Relaxed point defects in AgMg2AlTe4 (I-42m)

Each is one defect in a periodic cell, named by the atoms that it adds and removes. Nearby atoms may have rearranged, and its site needn't be the most stable one. Unless it was free, the lattice is the bulk crystal's, which may come from another functional.

One interstitial Na atom (Ag6Al6Mg12NaTe24, charge +1), relaxed in HSE06:
49
Lattice="3.2011 -9.6032 -6.2068 3.2011 9.6032 -6.2068 9.6032 -3.2011 6.2068" pbc="T T T"
Mg 6.423 -3.194 -9.273
Mg 9.484 0.168 -9.135
Te 7.934 -4.88 -7.68
Te 4.9 -1.497 -7.703
Te 11.309 -1.499 -7.74
Te 4.832 4.831 -7.714
Te 7.842 1.641 -7.59
Al 6.336 6.344 -6.278
Al 6.399 -6.397 -6.21
Ag 3.22 -3.178 -6.209
Ag 9.623 -3.175 -6.225
Al 6.372 0.011 -6.163
Ag 3.173 3.172 -6.154
Ag 3.267 -9.553 -6.106
Te 7.919 -7.932 -4.696
Te 4.892 -4.882 -4.71
Te 11.292 -4.87 -4.714
Te 7.932 -1.506 -4.717
Te 14.295 -1.517 -4.696
Te 4.88 1.53 -4.657
Te 11.291 1.511 -4.724
Te 7.94 4.959 -4.677
Te 4.951 7.931 -4.658
Mg 3.186 -6.39 -3.141
Mg 9.63 -6.396 -3.106
Mg 6.437 -3.211 -3.132
Mg 12.792 -3.201 -3.078
Mg 3.164 0.028 -3.104
Mg 9.638 -0.023 -3.122
Mg 6.399 3.245 -3.103
Mg 9.774 6.281 -2.933
Te 8.197 1.78 -1.586
Te 11.139 -8.066 -1.495
Te 8.091 -4.723 -1.515
Te 4.702 -1.699 -1.543
Te 11.115 -1.683 -1.479
Te 1.675 1.689 -1.483
Te 11.267 4.666 -1.377
Ag 6.515 0.139 -0.213
Al 9.628 -9.58 -0.008
Al 9.594 -3.21 -0.01
Ag 6.435 -6.334 0.056
Al 9.646 3.204 0.064
Te 11.116 -4.707 1.496
Te 8.065 -1.685 1.503
Na 4.943 -1.454 1.533
Te 11.137 1.675 1.556
Mg 9.616 -6.417 3.069
Mg 9.596 0.001 3.127

One interstitial Na atom (Ag6Al6Mg12NaTe24, atomic moments summing to 0.4 μB), loosely relaxed in HSE06:
49
Lattice="3.2011 -9.6032 -6.2068 3.2011 9.6032 -6.2068 9.6032 -3.2011 6.2068" pbc="T T T"
Mg 6.39 3.166 -9.34
Mg 6.471 -3.256 -9.192
Te 7.966 -4.999 -7.684
Te 4.849 -1.536 -7.735
Te 11.272 -1.523 -7.736
Te 7.888 1.483 -7.729
Te 4.873 4.862 -7.749
Ag 9.613 -3.232 -6.276
Al 6.442 -6.466 -6.171
Al 6.355 -0.034 -6.229
Ag 9.526 3.146 -6.168
Al 6.373 6.349 -6.21
Al 13.792 -5.415 -5.334
Te 7.881 -1.591 -4.802
Te 4.802 1.489 -4.787
Te 8.026 -7.926 -4.674
Te 4.879 -4.934 -4.736
Te 14.278 -1.528 -4.733
Te 11.273 1.483 -4.74
Te 7.879 4.872 -4.694
Te 4.886 7.861 -4.68
Te 11.259 -4.811 -4.627
Mg 6.36 -3.202 -3.156
Mg 9.478 -0.015 -3.184
Mg 6.38 3.072 -3.155
Mg 6.408 -9.595 -3.132
Mg 3.157 -0.007 -3.137
Mg 12.751 -3.126 -3.024
Mg 9.504 -6.246 -2.933
Te 8.115 1.702 -1.657
Te 11.011 4.621 -1.692
Te 11.119 -8.094 -1.556
Te 4.622 -1.753 -1.571
Te 11.035 -1.613 -1.507
Te 7.958 -4.632 -1.392
Te 1.691 1.502 -1.313
Ag 6.372 -0.018 -0.369
Ag 12.777 0.02 -0.067
Al 9.581 -9.606 -0.037
Ag 12.795 -6.423 -0.021
Al 9.571 -3.124 0.022
Ag 12.575 6.129 0.075
Na 8.149 1.729 1.248
Te 11.088 -4.711 1.444
Te 8.092 -1.555 1.511
Te 11.205 1.659 1.597
Mg 9.621 -6.435 3.044
Mg 6.383 -3.141 3.037
Mg 9.772 -0.116 3.288

One interstitial Na atom (Ag6Al6Mg12NaTe24, charge -1), relaxed in HSE06:
49
Lattice="3.2011 -9.6032 -6.2068 3.2011 9.6032 -6.2068 9.6032 -3.2011 6.2068" pbc="T T T"
Mg 6.343 3.227 -9.294
Mg 6.455 -3.193 -9.216
Mg 9.472 0.117 -9.157
Te 11.366 -1.494 -7.808
Te 5.093 5.115 -7.801
Te 7.937 -4.886 -7.577
Te 4.887 -1.501 -7.638
Te 7.881 1.66 -7.608
Ag 3.339 3.451 -6.373
Ag 9.725 -3.165 -6.267
Ag 3.305 -9.471 -6.182
Al 6.418 0.039 -6.171
Al 6.413 -6.414 -6.135
Ag 3.194 -3.174 -6.126
Al 5.228 5.239 -5.056
Te 8.04 -1.468 -4.79
Te 11.323 1.534 -4.75
Te 4.924 1.641 -4.787
Te 7.935 -8.013 -4.698
Te 4.896 -4.898 -4.664
Te 11.322 -4.853 -4.682
Te 14.308 -1.516 -4.712
Te 8.069 4.841 -4.643
Te 4.817 8.05 -4.574
Mg 6.459 -3.092 -3.194
Mg 3.301 0.082 -3.183
Mg 9.615 -6.419 -3.136
Mg 9.645 0.04 -3.116
Mg 6.415 3.291 -3.079
Mg 12.824 -3.177 -3.042
Mg 9.764 6.241 -3.005
Te 4.78 -1.611 -1.739
Te 8.143 -4.646 -1.587
Te 11.158 -8.059 -1.496
Te 11.168 -1.594 -1.471
Te 1.743 1.727 -1.542
Te 8.193 1.788 -1.527
Te 11.285 4.697 -1.37
Ag 6.469 0.044 -0.305
Al 9.634 -9.59 -0.022
Ag 6.533 -6.311 -0.025
Al 9.618 -3.144 -0.029
Al 9.666 3.233 0.064
Na 4.591 -1.797 1.143
Te 11.095 -4.639 1.508
Te 8.035 -1.669 1.469
Te 11.144 1.703 1.547
Mg 9.639 -6.413 3.095
Mg 9.596 -0.007 3.086
